Relaxed structures from a DFT study of the etch step ClF3(g) → ClF2 (on 1 O) + F (on 1 Mo) (ClF3 breaking its Cl-F bond) on bare α-MoO3(010)

They can include metastable forms and reference structures, such as a clean host or a free molecule. Learned potentials proposed many of the starting structures, and made any amorphous part.

A slab (1 Cl, 3 F, 18 Mo and 54 O atoms), relaxed in r2SCAN+rVV10 with the first 27 atoms held:
76
Lattice="11.0355 0 0 0 11.7096 0 0 0 22.5" pbc="T T F"
O 2.753 3.767 6
O 6.432 3.767 6
O 10.111 3.767 6
O 2.753 7.671 6
O 6.432 7.671 6
O 10.111 7.671 6
O 2.753 11.574 6
O 6.432 11.574 6
O 10.111 11.574 6
Mo 2.754 3.602 7.657
Mo 6.432 3.602 7.657
Mo 10.111 3.602 7.657
Mo 2.754 7.505 7.657
Mo 6.432 7.505 7.657
Mo 10.111 7.505 7.657
Mo 2.754 11.409 7.657
Mo 6.432 11.409 7.657
Mo 10.111 11.409 7.657
O 2.754 1.868 7.876
O 6.432 1.868 7.876
O 10.111 1.868 7.876
O 2.754 5.771 7.876
O 6.432 5.771 7.876
O 10.111 5.771 7.876
O 2.754 9.674 7.876
O 6.432 9.674 7.876
O 10.111 9.674 7.876
O 0.914 3.901 8.19
O 4.594 3.901 8.192
O 8.271 3.899 8.193
O 0.918 7.805 8.198
O 4.59 7.806 8.199
O 8.271 7.804 8.185
O 0.918 11.701 8.194
O 4.59 11.704 8.207
O 8.27 11.706 8.19
O 6.432 0.001 10.022
O 10.107 -0.001 10.028
O 2.756 3.895 10.021
O 6.432 3.896 10.028
O 10.11 3.893 10.03
O 6.436 7.796 10.007
O 10.104 7.799 10.008
O 2.754 7.812 10.062
O 2.758 11.696 10.073
O 0.922 2.022 10.312
O 4.59 2.023 10.321
O 8.27 2.028 10.346
O 0.916 5.924 10.33
O 4.59 5.93 10.333
O 8.272 5.928 10.335
O 8.268 9.836 10.336
O 0.89 9.838 10.38
O 4.624 9.835 10.368
Mo 0.907 0.294 10.587
Mo 4.597 0.296 10.568
Mo 8.271 0.292 10.566
Mo 0.916 4.192 10.557
Mo 4.592 4.198 10.555
Mo 8.272 4.195 10.565
Mo 0.904 8.098 10.576
Mo 4.601 8.099 10.573
Mo 8.27 8.1 10.553
O 8.264 0.125 12.224
O 0.844 0.202 12.247
O 4.655 0.176 12.239
O 0.922 4.023 12.215
O 4.588 4.025 12.213
O 8.27 4.037 12.224
O 0.814 7.879 12.223
O 4.689 7.892 12.224
O 8.268 7.932 12.211
F 2.719 9.856 12.537
Cl 3.543 10.225 14.052
F 2.687 9.032 14.712
F 4.268 10.499 15.562

A slab (1 Cl, 3 F, 18 Mo and 54 O atoms), relaxed in r2SCAN+rVV10 with the first 27 atoms held:
76
Lattice="11.0355 0 0 0 11.7096 0 0 0 22.5" pbc="T T F"
O 2.753 3.767 6
O 6.432 3.767 6
O 10.111 3.767 6
O 2.753 7.671 6
O 6.432 7.671 6
O 10.111 7.671 6
O 2.753 11.574 6
O 6.432 11.574 6
O 10.111 11.574 6
Mo 2.754 3.602 7.657
Mo 6.432 3.602 7.657
Mo 10.111 3.602 7.657
Mo 2.754 7.505 7.657
Mo 6.432 7.505 7.657
Mo 10.111 7.505 7.657
Mo 2.754 11.409 7.657
Mo 6.432 11.409 7.657
Mo 10.111 11.409 7.657
O 2.754 1.868 7.876
O 6.432 1.868 7.876
O 10.111 1.868 7.876
O 2.754 5.771 7.876
O 6.432 5.771 7.876
O 10.111 5.771 7.876
O 2.754 9.674 7.876
O 6.432 9.674 7.876
O 10.111 9.674 7.876
O 0.917 -0.001 8.206
O 0.917 3.896 8.2
O 4.59 3.895 8.194
O 8.272 3.901 8.189
O 0.914 7.805 8.191
O 4.593 7.806 8.19
O 8.272 7.804 8.193
O 4.589 11.707 8.2
O 8.272 11.706 8.187
O 6.437 3.902 10.02
O 10.109 3.903 10.014
O 2.752 7.801 10.022
O 6.433 7.801 10.028
O 10.11 7.802 10.028
O 6.435 11.703 10.013
O 10.109 11.698 10.013
O 2.751 0.007 10.056
O 2.752 3.892 10.073
O 8.275 2.026 10.334
O 0.918 5.935 10.32
O 4.588 5.932 10.309
O 8.273 5.934 10.344
O 0.916 9.832 10.331
O 4.589 9.831 10.33
O 8.271 9.834 10.337
O 0.887 2.021 10.367
O 4.615 2.031 10.38
Mo 0.906 0.289 10.562
Mo 4.601 0.294 10.577
Mo 8.27 0.292 10.556
Mo 0.909 4.205 10.572
Mo 4.601 4.203 10.582
Mo 8.273 4.198 10.559
Mo 0.915 8.098 10.559
Mo 4.592 8.098 10.558
Mo 8.271 8.099 10.565
O 0.852 0.084 12.226
O 4.671 0.077 12.226
O 8.274 0.129 12.215
O 8.278 4.026 12.216
O 0.829 4.086 12.232
O 4.679 4.109 12.24
O 0.919 7.934 12.217
O 4.588 7.932 12.216
O 8.271 7.941 12.223
F 2.777 2.107 12.547
Cl 1.963 1.706 14.06
F 2.824 2.885 14.737
F 1.245 1.405 15.568

A slab (1 Cl, 3 F, 18 Mo and 54 O atoms), relaxed in r2SCAN+rVV10 with the first 27 atoms held:
76
Lattice="11.0355 0 0 0 11.7096 0 0 0 22.5" pbc="T T F"
O 2.753 3.767 6
O 6.432 3.767 6
O 10.111 3.767 6
O 2.753 7.671 6
O 6.432 7.671 6
O 10.111 7.671 6
O 2.753 11.574 6
O 6.432 11.574 6
O 10.111 11.574 6
Mo 2.754 3.602 7.657
Mo 6.432 3.602 7.657
Mo 10.111 3.602 7.657
Mo 2.754 7.505 7.657
Mo 6.432 7.505 7.657
Mo 10.111 7.505 7.657
Mo 2.754 11.409 7.657
Mo 6.432 11.409 7.657
Mo 10.111 11.409 7.657
O 2.754 1.868 7.876
O 6.432 1.868 7.876
O 10.111 1.868 7.876
O 2.754 5.771 7.876
O 6.432 5.771 7.876
O 10.111 5.771 7.876
O 2.754 9.674 7.876
O 6.432 9.674 7.876
O 10.111 9.674 7.876
O 4.592 0.003 8.16
O 8.27 0.002 8.173
O 0.916 3.904 8.218
O 4.594 3.903 8.19
O 8.275 3.899 8.194
O 0.915 7.803 8.21
O 4.59 7.797 8.198
O 8.275 7.795 8.197
O 0.909 11.706 8.251
O 2.769 0 9.923
O 10.087 11.691 9.936
O 6.421 0.006 9.956
O 2.753 3.917 10.016
O 6.443 3.912 10.046
O 10.129 3.863 10.01
O 2.734 7.821 10.048
O 6.437 7.776 10.035
O 10.127 7.814 10.038
O 1.027 1.944 10.259
O 8.273 2.028 10.348
O 4.585 2.054 10.321
O 4.582 5.927 10.347
O 8.308 5.915 10.346
O 4.609 9.821 10.316
O 8.263 9.819 10.321
O 0.905 5.935 10.415
O 0.892 9.885 10.435
Mo 4.553 0.306 10.51
Mo 8.238 0.286 10.537
Mo 0.921 4.201 10.525
Mo 4.599 4.189 10.572
Mo 8.286 4.179 10.569
Mo 0.913 8.128 10.589
Mo 4.598 8.097 10.567
Mo 8.271 8.092 10.564
Mo 0.861 0.282 10.65
O 10.733 0.626 12.118
O 4.611 0.116 12.163
O 8.101 0.079 12.183
O 0.889 3.883 12.17
O 4.582 4.032 12.23
O 8.314 4.019 12.228
O 0.905 7.929 12.241
O 8.274 7.941 12.223
O 4.599 7.952 12.227
F 1.946 11.694 12.154
Cl 0.138 1.253 13.721
F 0.149 11.433 14.262
F 0.49 1.738 15.333

A slab (1 Cl, 3 F, 18 Mo and 54 O atoms), relaxed in r2SCAN+rVV10 with the first 27 atoms held:
76
Lattice="11.0355 0 0 0 11.7096 0 0 0 22.5" pbc="T T F"
O 2.753 3.767 6
O 6.432 3.767 6
O 10.111 3.767 6
O 2.753 7.671 6
O 6.432 7.671 6
O 10.111 7.671 6
O 2.753 11.574 6
O 6.432 11.574 6
O 10.111 11.574 6
Mo 2.754 3.602 7.657
Mo 6.432 3.602 7.657
Mo 10.111 3.602 7.657
Mo 2.754 7.505 7.657
Mo 6.432 7.505 7.657
Mo 10.111 7.505 7.657
Mo 2.754 11.409 7.657
Mo 6.432 11.409 7.657
Mo 10.111 11.409 7.657
O 2.754 1.868 7.876
O 6.432 1.868 7.876
O 10.111 1.868 7.876
O 2.754 5.771 7.876
O 6.432 5.771 7.876
O 10.111 5.771 7.876
O 2.754 9.674 7.876
O 6.432 9.674 7.876
O 10.111 9.674 7.876
O 0.918 -0.001 8.2
O 4.589 -0.001 8.2
O 0.918 3.895 8.194
O 4.591 3.898 8.205
O 8.271 3.9 8.19
O 0.914 7.805 8.19
O 4.593 7.804 8.193
O 8.271 7.803 8.193
O 8.271 11.707 8.182
O 6.432 3.905 10.018
O 10.108 3.904 10.025
O 2.756 7.799 10.02
O 6.432 7.8 10.027
O 10.11 7.796 10.028
O 6.437 11.699 10.004
O 10.104 11.703 10.005
O 2.754 0.006 10.072
O 2.758 3.888 10.065
O 8.268 2.031 10.333
O 0.923 5.925 10.309
O 4.589 5.926 10.319
O 8.269 5.932 10.343
O 0.916 9.827 10.331
O 4.592 9.834 10.336
O 8.273 9.832 10.334
O 0.889 2.032 10.378
O 4.625 2.029 10.364
Mo 0.902 0.293 10.577
Mo 4.603 0.294 10.574
Mo 8.27 0.295 10.551
Mo 0.908 4.197 10.582
Mo 4.597 4.199 10.563
Mo 8.271 4.196 10.562
Mo 0.915 8.095 10.556
Mo 4.593 8.102 10.555
Mo 8.272 8.099 10.564
O 0.805 0.076 12.223
O 4.7 0.09 12.225
O 8.269 0.128 12.209
O 8.264 4.029 12.22
O 0.85 4.104 12.242
O 4.652 4.077 12.235
O 0.921 7.925 12.214
O 4.588 7.926 12.213
O 8.271 7.94 12.222
F 2.724 2.038 12.532
Cl 3.532 2.431 14.051
F 2.668 1.25 14.72
F 4.241 2.728 15.563

A slab (1 Cl, 3 F, 18 Mo and 54 O atoms), relaxed in r2SCAN+rVV10 with the first 27 atoms held:
76
Lattice="11.0355 0 0 0 11.7096 0 0 0 22.5" pbc="T T F"
O 2.753 3.767 6
O 6.432 3.767 6
O 10.111 3.767 6
O 2.753 7.671 6
O 6.432 7.671 6
O 10.111 7.671 6
O 2.753 11.574 6
O 6.432 11.574 6
O 10.111 11.574 6
Mo 2.754 3.602 7.657
Mo 6.432 3.602 7.657
Mo 10.111 3.602 7.657
Mo 2.754 7.505 7.657
Mo 6.432 7.505 7.657
Mo 10.111 7.505 7.657
Mo 2.754 11.409 7.657
Mo 6.432 11.409 7.657
Mo 10.111 11.409 7.657
O 2.754 1.868 7.876
O 6.432 1.868 7.876
O 10.111 1.868 7.876
O 2.754 5.771 7.876
O 6.432 5.771 7.876
O 10.111 5.771 7.876
O 2.754 9.674 7.876
O 6.432 9.674 7.876
O 10.111 9.674 7.876
O 0.918 -0.001 8.2
O 4.589 -0.001 8.2
O 0.918 3.895 8.194
O 4.591 3.898 8.205
O 8.27 3.9 8.191
O 0.914 7.804 8.19
O 4.593 7.804 8.192
O 8.271 7.803 8.192
O 8.271 11.707 8.184
O 6.432 3.904 10.019
O 10.107 3.903 10.026
O 2.756 7.798 10.02
O 6.432 7.799 10.028
O 10.11 7.795 10.029
O 6.437 11.699 10.005
O 10.104 11.702 10.006
O 2.754 0.005 10.067
O 2.758 3.888 10.067
O 8.268 2.03 10.333
O 0.923 5.925 10.31
O 4.59 5.926 10.319
O 8.27 5.931 10.345
O 0.916 9.827 10.331
O 4.591 9.833 10.334
O 8.273 9.831 10.336
O 0.89 2.031 10.379
O 4.624 2.029 10.366
Mo 0.903 0.291 10.576
Mo 4.602 0.293 10.572
Mo 8.27 0.293 10.552
Mo 0.907 4.196 10.583
Mo 4.597 4.199 10.564
Mo 8.271 4.195 10.563
Mo 0.915 8.094 10.557
Mo 4.592 8.101 10.555
Mo 8.272 8.098 10.565
O 0.809 0.074 12.223
O 4.694 0.087 12.224
O 8.268 0.127 12.21
O 8.263 4.026 12.22
O 0.847 4.104 12.243
O 4.653 4.078 12.236
O 0.922 7.924 12.215
O 4.587 7.927 12.213
O 8.27 7.939 12.224
F 2.719 2.045 12.536
Cl 3.554 2.407 14.048
F 2.712 1.203 14.704
F 4.291 2.671 15.552

A slab (1 Cl, 3 F, 18 Mo and 54 O atoms), relaxed in r2SCAN+rVV10 with the first 27 atoms held:
76
Lattice="11.0355 0 0 0 11.7096 0 0 0 22.5" pbc="T T F"
O 2.753 3.767 6
O 6.432 3.767 6
O 10.111 3.767 6
O 2.753 7.671 6
O 6.432 7.671 6
O 10.111 7.671 6
O 2.753 11.574 6
O 6.432 11.574 6
O 10.111 11.574 6
Mo 2.754 3.602 7.657
Mo 6.432 3.602 7.657
Mo 10.111 3.602 7.657
Mo 2.754 7.505 7.657
Mo 6.432 7.505 7.657
Mo 10.111 7.505 7.657
Mo 2.754 11.409 7.657
Mo 6.432 11.409 7.657
Mo 10.111 11.409 7.657
O 2.754 1.868 7.876
O 6.432 1.868 7.876
O 10.111 1.868 7.876
O 2.754 5.771 7.876
O 6.432 5.771 7.876
O 10.111 5.771 7.876
O 2.754 9.674 7.876
O 6.432 9.674 7.876
O 10.111 9.674 7.876
O 0.918 3.894 8.196
O 4.59 3.896 8.199
O 8.271 3.9 8.188
O 0.914 7.805 8.19
O 4.594 7.805 8.191
O 8.271 7.804 8.193
O 0.918 11.708 8.2
O 4.59 11.708 8.205
O 8.271 11.706 8.187
O 6.434 3.902 10.014
O 10.105 3.901 10.019
O 2.755 7.799 10.022
O 6.433 7.801 10.028
O 10.11 7.799 10.028
O 6.434 11.697 10.013
O 10.107 11.701 10.014
O 2.758 0.005 10.057
O 2.756 3.89 10.073
O 8.268 2.025 10.334
O 0.92 5.93 10.31
O 4.589 5.933 10.319
O 8.27 5.933 10.344
O 0.918 9.828 10.331
O 4.591 9.831 10.331
O 8.272 9.832 10.337
O 0.892 2.029 10.377
O 4.621 2.019 10.369
Mo 0.906 0.292 10.576
Mo 4.601 0.287 10.564
Mo 8.273 0.29 10.557
Mo 0.906 4.201 10.58
Mo 4.598 4.204 10.573
Mo 8.27 4.197 10.56
Mo 0.915 8.094 10.558
Mo 4.592 8.097 10.559
Mo 8.272 8.098 10.565
O 0.837 0.077 12.225
O 4.657 0.081 12.228
O 8.267 0.128 12.215
O 8.265 4.025 12.217
O 0.828 4.103 12.238
O 4.678 4.086 12.233
O 0.919 7.928 12.216
O 4.589 7.933 12.217
O 8.272 7.939 12.223
F 2.733 2.103 12.542
Cl 3.553 1.715 14.056
F 2.697 2.904 14.724
F 4.271 1.427 15.566

A slab (18 Mo and 54 O atoms), relaxed in r2SCAN+rVV10 with the first 27 atoms held:
72
Lattice="11.0355 0 0 0 11.7096 0 0 0 22.5" pbc="T T F"
O 2.753 3.767 6
O 6.432 3.767 6
O 10.111 3.767 6
O 2.753 7.671 6
O 6.432 7.671 6
O 10.111 7.671 6
O 2.753 11.574 6
O 6.432 11.574 6
O 10.111 11.574 6
Mo 2.754 3.602 7.657
Mo 6.432 3.602 7.657
Mo 10.111 3.602 7.657
Mo 2.754 7.505 7.657
Mo 6.432 7.505 7.657
Mo 10.111 7.505 7.657
Mo 2.754 11.409 7.657
Mo 6.432 11.409 7.657
Mo 10.111 11.409 7.657
O 2.754 1.868 7.876
O 6.432 1.868 7.876
O 10.111 1.868 7.876
O 2.754 5.771 7.876
O 6.432 5.771 7.876
O 10.111 5.771 7.876
O 2.754 9.674 7.876
O 6.432 9.674 7.876
O 10.111 9.674 7.876
O 0.914 3.9 8.194
O 4.593 3.9 8.194
O 8.271 3.899 8.195
O 0.915 7.803 8.195
O 4.593 7.803 8.194
O 8.271 7.803 8.195
O 0.914 11.706 8.193
O 4.593 11.706 8.195
O 8.271 11.706 8.194
O 2.754 3.897 10.03
O 6.432 3.898 10.035
O 10.111 3.898 10.034
O 2.754 7.802 10.036
O 6.432 7.8 10.035
O 10.111 7.8 10.033
O 2.753 11.704 10.035
O 6.433 11.704 10.036
O 10.111 11.704 10.035
O 0.914 2.026 10.343
O 4.592 2.026 10.344
O 8.272 2.027 10.347
O 0.915 5.93 10.344
O 4.592 5.93 10.346
O 8.271 5.929 10.344
O 0.914 9.833 10.348
O 4.593 9.833 10.348
O 8.271 9.833 10.346
Mo 0.914 0.292 10.572
Mo 4.593 0.292 10.571
Mo 8.271 0.292 10.572
Mo 0.915 4.195 10.568
Mo 4.592 4.194 10.569
Mo 8.271 4.195 10.57
Mo 0.914 8.098 10.57
Mo 4.593 8.098 10.572
Mo 8.272 8.097 10.57
O 0.914 0.132 12.23
O 4.592 0.132 12.229
O 8.272 0.129 12.23
O 0.918 4.031 12.226
O 4.589 4.03 12.227
O 8.272 4.034 12.228
O 0.913 7.934 12.228
O 4.594 7.935 12.229
O 8.273 7.934 12.228
